Relaxed structures: R-3m PtCoO2(0001) on I41/amd TiO2(101)

11 cells of PtCoO2(0001) on 4 of TiO2(101), with [41-50] along [010]; the film is strained by +4.0% and −1.3% in the plane and −0.3% along its normal. The learned potential PET-MAD placed the film on the substrate, for up to three pairs of terminations. DFT then relaxed up to 6 Å on each side of the interface, with the rest of the substrate held and the rest of the film rigid, and the same atoms of each slab alone.

The interface (22 Co, 140 O, 22 Pt and 48 Ti atoms), relaxed in r2SCAN+rVV10:
232
Lattice="-7.5706 0 0 0 -10.2416 0 0 0 44.8" pbc="T T F"
O -3.79 -9.292 6.706
O -0.004 -9.292 6.706
O -5.682 -4.171 6.706
O -1.897 -4.171 6.706
O -5.68 -7.179 7.339
O -1.895 -7.179 7.339
O -3.788 -2.058 7.339
O -0.002 -2.058 7.339
Ti -3.789 -7.681 7.561
Ti -0.004 -7.681 7.561
Ti -5.682 -2.56 7.561
Ti -1.896 -2.56 7.561
O -3.788 -5.726 8.11
O -0.003 -5.726 8.11
Ti -5.687 -5.349 8.128
Ti -1.901 -5.349 8.128
O -5.681 -0.605 8.11
O -1.896 -0.605 8.11
Ti -3.794 -0.228 8.128
Ti -0.009 -0.228 8.128
O -3.787 -8.616 9.07
O -0.002 -8.616 9.07
O -5.68 -3.495 9.07
O -1.895 -3.495 9.07
O -5.679 -5.74 10.167
O -1.894 -5.74 10.167
O -3.787 -0.619 10.167
O -0.001 -0.619 10.167
Ti -7.567 -9.104 10.964
Ti -3.781 -9.104 10.964
Ti -5.674 -3.983 10.964
Ti -1.889 -3.983 10.964
O -5.678 -8.701 11.091
O -1.893 -8.701 11.091
O -3.785 -3.581 11.091
O 0 -3.581 11.091
O -3.785 -7.223 11.646
O 0 -7.223 11.646
O -5.678 -2.102 11.646
O -1.893 -2.102 11.646
Ti -5.678 -6.856 11.792
Ti -1.893 -6.856 11.792
Ti -3.785 -1.735 11.792
Ti 0 -1.735 11.792
O -3.785 -10.133 12.525
O 0 -10.133 12.525
O -5.678 -5.012 12.525
O -1.893 -5.012 12.525
O -5.678 -7.189 13.697
O -1.893 -7.189 13.697
O -3.785 -2.068 13.697
O 0 -2.068 13.697
Ti -5.678 -5.345 14.43
Ti -1.893 -5.345 14.43
Ti -3.785 -0.224 14.43
Ti 0 -0.224 14.43
O -5.678 -10.099 14.576
O -1.893 -10.099 14.576
O -3.785 -4.978 14.576
O 0 -4.978 14.576
O -3.785 -8.622 15.163
O 0 -8.622 15.163
O -5.678 -3.501 15.163
O -1.893 -3.501 15.163
Ti -5.678 -8.255 15.309
Ti -1.893 -8.255 15.309
Ti -3.785 -3.134 15.309
Ti 0 -3.134 15.309
O -5.678 -6.411 16.043
O -1.893 -6.411 16.043
O -3.785 -1.291 16.043
O 0 -1.291 16.043
O -5.678 -8.588 17.214
O -1.893 -8.588 17.214
O -3.785 -3.467 17.214
O 0 -3.467 17.214
Ti -5.678 -6.744 17.947
Ti -1.893 -6.744 17.947
Ti -3.785 -1.623 17.947
Ti 0 -1.623 17.947
O -3.785 -6.377 18.093
O 0 -6.377 18.093
O -5.678 -1.256 18.093
O -1.893 -1.256 18.093
O -3.785 -10.021 18.68
O 0 -10.021 18.68
O -5.678 -4.9 18.68
O -1.893 -4.9 18.68
Ti -5.678 -9.654 18.826
Ti -1.893 -9.654 18.826
Ti -3.785 -4.533 18.826
Ti 0 -4.533 18.826
O -5.678 -7.81 19.56
O -1.893 -7.81 19.56
O -3.785 -2.69 19.56
O 0 -2.69 19.56
O -5.678 -9.987 20.731
O -1.893 -9.987 20.731
O -3.785 -4.866 20.731
O 0 -4.866 20.731
Ti -5.678 -8.143 21.464
Ti -1.893 -8.143 21.464
Ti -3.785 -3.022 21.464
Ti 0 -3.022 21.464
O -3.792 -7.756 21.568
O -5.676 -2.645 21.592
O -1.88 -2.644 21.624
O -0.006 -7.826 21.666
O -1.902 -6.302 22.134
O -5.685 -6.313 22.211
O -3.766 -1.185 22.151
Ti -0.005 -5.952 22.336
Ti -3.791 -5.94 22.3
O -0.008 -1.168 22.255
Ti -1.902 -0.802 22.312
Ti -5.659 -0.831 22.396
O -7.492 -4.074 23.048
O -3.784 -4.085 23.023
O -5.535 -9.234 23.107
O -2.066 -9.182 23.136
O -0.152 -6.231 24.192
O -5.543 -1.185 24.235
O -3.743 -6.231 24.25
O -1.981 -1.114 24.251
O -0.02 -9.091 24.939
Ti -3.74 -4.48 24.893
Ti -0.035 -4.488 24.895
O -1.882 -3.845 24.859
Ti -5.67 -9.648 25.009
Ti -1.826 -9.464 25.044
O -5.638 -3.995 25.049
O -5.638 -7.646 25.348
Ti -1.873 -2.137 25.764
O -3.883 -9.319 25.911
Ti -7.399 -7.411 26.006
Ti -3.908 -7.249 26.021
O -1.875 -7.781 26.162
Ti -5.692 -2.423 26.16
O -3.683 -2.427 26.224
O -0.113 -2.864 26.256
O -7.565 -5.586 26.45
O -6.15 -0.612 26.436
O -3.299 -5.372 26.453
O -1.469 -0.411 26.455
Pt -4.026 -9.477 28.244
Pt -6.951 -8.378 28.202
Pt -4.749 -6.847 28.249
Pt -1.977 -7.631 28.287
Pt -2.923 -4.909 28.348
Pt -5.545 -3.683 28.268
Pt -0.546 -2.937 28.317
Pt -3.406 -2.136 28.291
Pt -7.5 -5.638 28.401
Pt -6.192 -0.822 28.389
Pt -1.359 -0.191 28.393
O -4.09 -9.46 30.267
O -2.015 -7.59 30.298
O -2.733 -4.791 30.339
O -0.646 -2.943 30.319
O -3.385 -2.016 30.295
O -6.836 -8.521 30.415
O -4.805 -6.649 30.417
O -7.514 -5.725 30.379
O -5.467 -3.894 30.434
O -6.168 -1.048 30.361
O -1.32 -0.134 30.364
Co -5.709 -9.734 31.309
Co -0.879 -8.809 31.312
Co -3.65 -7.876 31.281
Co -6.391 -6.96 31.343
Co -1.582 -6.018 31.29
Co -4.337 -5.091 31.34
Co -7.074 -4.162 31.331
Co -2.268 -3.228 31.282
Co -5.013 -2.304 31.302
Co -0.201 -1.363 31.304
Co -2.95 -0.433 31.272
O -2.516 -9.112 32.238
O -1.824 -1.654 32.246
O -4.554 -0.723 32.239
O -7.319 -10.037 32.267
O -5.239 -8.18 32.265
O -0.462 -7.238 32.262
O -3.181 -6.332 32.255
O -5.952 -5.376 32.282
O -1.149 -4.449 32.253
O -3.868 -3.501 32.258
O -6.628 -2.578 32.26
Pt -7.317 -10.04 34.257
Pt -2.5 -9.109 34.257
Pt -5.253 -8.178 34.257
Pt -0.435 -7.247 34.257
Pt -3.188 -6.316 34.257
Pt -5.941 -5.385 34.257
Pt -1.123 -4.454 34.257
Pt -3.876 -3.523 34.257
Pt -6.629 -2.592 34.257
Pt -1.811 -1.661 34.257
Pt -4.564 -0.73 34.257
O -7.312 -10.043 36.227
O -2.494 -9.113 36.227
O -5.247 -8.181 36.227
O -0.429 -7.25 36.227
O -3.182 -6.319 36.227
O -5.935 -5.388 36.227
O -1.117 -4.457 36.227
O -3.871 -3.526 36.227
O -6.623 -2.595 36.227
O -1.806 -1.664 36.227
O -4.559 -0.733 36.227
Co -4.114 -9.402 37.211
Co -6.867 -8.471 37.211
Co -2.049 -7.54 37.211
Co -4.802 -6.609 37.211
Co -7.555 -5.678 37.211
Co -2.737 -4.747 37.211
Co -5.49 -3.816 37.211
Co -0.673 -2.885 37.211
Co -3.426 -1.954 37.211
Co -6.178 -1.023 37.211
Co -1.361 -0.092 37.211
O -5.725 -9.703 38.069
O -0.907 -8.771 38.069
O -3.66 -7.84 38.069
O -6.413 -6.909 38.069
O -1.595 -5.978 38.069
O -4.348 -5.047 38.069
O -7.101 -4.116 38.069
O -2.284 -3.185 38.069
O -5.037 -2.254 38.069
O -0.219 -1.323 38.069
O -2.972 -0.392 38.069

The strained slab of R-3m PtCoO2(0001) alone (22 Co, 44 O and 22 Pt atoms), relaxed in r2SCAN+rVV10:
88
Lattice="-7.5706 0 0 0 -10.2416 0 0 0 23.04" pbc="T T F"
Pt -4.134 -9.416 6.677
Pt -6.886 -8.486 6.678
Pt -2.069 -7.554 6.677
Pt -4.823 -6.622 6.677
Pt -0.004 -5.692 6.677
Pt -2.757 -4.762 6.677
Pt -5.511 -3.829 6.677
Pt -0.693 -2.898 6.677
Pt -3.445 -1.968 6.677
Pt -6.198 -1.037 6.677
Pt -1.382 -0.105 6.677
O -4.12 -9.448 8.686
O -6.874 -8.517 8.686
O -2.056 -7.586 8.686
O -4.809 -6.655 8.686
O -7.562 -5.724 8.686
O -2.744 -4.793 8.686
O -5.497 -3.862 8.686
O -0.679 -2.931 8.686
O -3.432 -2 8.686
O -6.185 -1.069 8.686
O -1.368 -0.138 8.686
Co -5.736 -9.74 9.637
Co -0.919 -8.809 9.638
Co -3.672 -7.878 9.637
Co -6.425 -6.947 9.638
Co -1.607 -6.016 9.637
Co -4.36 -5.085 9.637
Co -7.113 -4.153 9.637
Co -2.295 -3.222 9.638
Co -5.048 -2.291 9.637
Co -0.231 -1.36 9.638
Co -2.984 -0.429 9.637
O -7.353 -10.032 10.594
O -2.535 -9.101 10.594
O -5.288 -8.17 10.594
O -0.471 -7.238 10.594
O -3.224 -6.308 10.594
O -5.977 -5.376 10.594
O -1.159 -4.445 10.594
O -3.912 -3.514 10.594
O -6.665 -2.583 10.594
O -1.847 -1.652 10.594
O -4.6 -0.721 10.594
Pt -7.349 -10.036 12.595
Pt -2.531 -9.105 12.595
Pt -5.284 -8.174 12.595
Pt -0.466 -7.242 12.595
Pt -3.219 -6.311 12.595
Pt -5.972 -5.38 12.595
Pt -1.155 -4.449 12.595
Pt -3.908 -3.518 12.595
Pt -6.661 -2.587 12.595
Pt -1.843 -1.656 12.595
Pt -4.596 -0.725 12.595
O -7.343 -10.039 14.565
O -2.526 -9.108 14.565
O -5.279 -8.177 14.565
O -0.461 -7.246 14.565
O -3.214 -6.315 14.565
O -5.967 -5.384 14.565
O -1.149 -4.453 14.565
O -3.902 -3.522 14.565
O -6.655 -2.591 14.565
O -1.837 -1.659 14.565
O -4.59 -0.728 14.565
Co -4.145 -9.398 15.549
Co -6.898 -8.466 15.549
Co -2.081 -7.535 15.549
Co -4.834 -6.604 15.549
Co -0.016 -5.673 15.549
Co -2.769 -4.742 15.549
Co -5.522 -3.811 15.549
Co -0.704 -2.88 15.549
Co -3.457 -1.949 15.549
Co -6.21 -1.018 15.549
Co -1.392 -0.087 15.549
O -5.756 -9.698 16.406
O -0.939 -8.767 16.406
O -3.692 -7.836 16.406
O -6.445 -6.905 16.406
O -1.627 -5.974 16.406
O -4.38 -5.043 16.406
O -7.133 -4.112 16.406
O -2.315 -3.18 16.406
O -5.068 -2.249 16.406
O -0.25 -1.318 16.406
O -3.003 -0.387 16.406
